Relaxed point defects in SrNb8O14 (Pbam)

Each is one defect in a periodic cell, named by the atoms that it adds and removes. Nearby atoms may have rearranged, and its site needn't be the most stable one. Unless it was free, the lattice is the bulk crystal's, which may come from another functional.

One interstitial Na atom (NaNb64O112Sr8, charge +1), relaxed in r2SCAN:
185
Lattice="9.2551 -10.2815 0 9.2551 10.2815 0 9.2551 0 11.8978" pbc="T T T"
O 16.339 -1.554 0.002
O 2.194 1.569 0.008
Nb 10.369 3.452 0.002
O 11.719 6.704 0.003
Nb 8.148 6.84 0.002
Nb 8.061 -5.935 1.346
O 9.137 -7.773 1.434
Nb 10.432 -4.358 1.365
O 6.818 -4.258 1.441
Nb 5.821 -0.799 1.375
Nb 15.021 -0.805 1.368
Nb 3.503 0.781 1.36
Nb 12.7 0.796 1.375
O 7.083 0.88 1.434
O 16.282 0.877 1.416
O 4.667 2.633 1.419
Nb 8.092 4.35 1.38
Nb 10.426 5.946 1.381
O 11.691 -6.053 1.498
O 4.675 -2.609 1.468
O 13.918 -2.615 1.469
O 9.298 -2.541 1.461
O 2.224 -0.866 1.46
O 11.447 -0.886 1.454
O 9.223 2.536 1.473
O 13.838 2.61 1.459
O 11.686 4.266 1.456
O 6.83 6.03 1.458
O 9.301 7.775 1.465
O 11.859 -8.455 2.972
Na 10.386 -7.052 2.975
Nb 13.092 -6.821 2.972
O 9.24 -5.165 2.973
O 13.924 -5.113 2.976
Nb 5.709 -3.465 2.973
Nb 15.012 -3.412 2.973
O 11.452 -3.303 2.973
O 6.848 -1.86 2.973
O 16.112 -1.808 2.974
Nb 10.329 -1.688 2.973
O 4.674 0.016 2.973
O 9.253 -0.007 2.973
O 13.88 0.006 2.973
O 18.521 0.046 2.962
Nb 17.257 1.582 2.975
Nb 8.185 1.671 2.973
O 11.678 1.853 2.973
O 7.04 3.286 2.972
O 16.297 3.28 2.972
Nb 12.803 3.469 2.972
O 13.891 5.137 2.974
O 9.256 5.151 2.973
O 11.462 7.011 2.972
Nb 10.345 8.62 2.974
O 11.693 -6.053 4.449
O 13.921 -7.651 4.525
O 16.089 -4.249 4.487
O 13.919 -2.617 4.48
O 9.298 -2.544 4.483
O 18.556 -2.506 4.482
O 11.445 -0.885 4.493
O 20.728 -0.862 4.488
O 7.08 0.881 4.51
O 16.282 0.874 4.53
O 9.223 2.534 4.473
O 18.393 2.502 4.514
O 13.838 2.607 4.485
O 11.688 4.267 4.49
O 16.077 6.024 4.503
O 13.929 7.67 4.479
Nb 12.76 -9.501 4.584
Nb 10.429 -4.361 4.579
Nb 5.823 -0.8 4.572
Nb 15.022 -0.808 4.581
Nb 12.703 0.793 4.569
Nb 8.09 4.348 4.566
Nb 17.313 4.344 4.6
Nb 10.424 5.944 4.562
O 11.722 -3.594 5.949
Nb 17.404 -3.44 5.947
Nb 12.762 -1.698 5.948
O 16.338 -1.555 5.946
O 11.412 1.556 5.949
O 20.705 1.569 5.938
Nb 10.368 3.452 5.94
O 11.719 6.704 5.942
Nb 12.782 8.587 5.946
Nb 15.031 -8.606 5.991
O 16.057 -6.696 5.95
Sr 13.891 -5.124 5.991
Nb 8.148 -3.452 5.956
O 7.102 -1.564 5.957
Sr 9.262 -0.005 5.951
Sr 18.527 0.011 5.961
Nb 14.97 1.695 5.975
Nb 19.623 3.449 5.967
O 16.026 3.587 5.977
Sr 13.876 5.15 5.952
Nb 17.351 -5.932 7.323
Nb 10.425 -4.346 7.332
Nb 19.685 -4.342 7.321
Nb 15.046 -0.797 7.332
Nb 12.703 0.788 7.33
Nb 21.979 0.793 7.333
Nb 17.34 4.351 7.345
Nb 15.054 9.474 7.335
O 13.856 -7.674 7.427
O 11.687 -6.026 7.399
O 16.083 -4.259 7.393
O 13.921 -2.619 7.41
O 9.299 -2.528 7.416
O 18.553 -2.522 7.407
O 11.449 -0.888 7.399
O 20.714 -0.881 7.396
O 7.079 0.857 7.417
O 16.309 0.879 7.402
O 9.217 2.527 7.408
O 18.474 2.53 7.418
O 13.832 2.611 7.419
O 11.689 4.261 7.395
O 16.081 6.025 7.408
O 13.924 7.659 7.413
Nb 17.443 -8.607 8.925
O 16.312 -6.996 8.909
O 13.885 -5.146 8.91
O 18.517 -5.138 8.916
Nb 14.965 -3.471 8.919
O 11.462 -3.29 8.926
O 20.719 -3.29 8.917
O 16.09 -1.856 8.913
Nb 10.335 -1.677 8.929
Nb 19.592 -1.677 8.915
O 9.266 0.001 8.934
O 13.879 -0.011 8.919
O 18.521 0.001 8.908
O 23.136 -0.012 8.925
Nb 17.442 1.674 8.919
O 11.675 1.85 8.925
O 20.93 1.85 8.918
O 16.311 3.285 8.934
Nb 12.797 3.466 8.921
Nb 22.052 3.466 8.922
O 13.886 5.136 8.933
O 18.516 5.143 8.927
Nb 14.965 6.812 8.925
O 16.09 8.425 8.931
O 18.476 -7.753 10.427
O 20.947 -6.025 10.445
O 16.085 -4.255 10.433
O 13.924 -2.626 10.432
O 23.176 -2.622 10.435
O 18.555 -2.53 10.426
O 11.456 -0.881 10.448
O 20.702 -0.886 10.446
O 16.331 0.857 10.426
O 25.563 0.88 10.441
O 18.473 2.525 10.435
O 13.855 2.604 10.414
O 23.087 2.608 10.422
O 20.946 4.263 10.448
O 16.085 6.024 10.45
O 18.552 7.757 10.436
Nb 17.339 -5.933 10.5
Nb 19.679 -4.349 10.508
Nb 15.056 -0.811 10.511
Nb 24.304 -0.8 10.515
Nb 12.725 0.789 10.509
Nb 21.961 0.785 10.512
Nb 17.348 4.348 10.521
Nb 19.682 5.937 10.521
Sr 13.893 5.158 11.848
Nb 19.624 -6.832 11.874
O 16.027 -6.694 11.867
Sr 13.876 -5.132 11.891
O 20.977 -3.593 11.894
Nb 17.404 -3.452 11.889
Nb 12.783 -1.695 11.895
Nb 22.017 -1.697 11.894
O 16.358 -1.565 11.887
Sr 9.273 0.012 11.894
Sr 18.517 -0.006 11.893
O 20.668 1.556 11.893
Nb 15.031 1.675 11.856
Nb 24.227 1.696 11.872
O 16.058 3.584 11.892
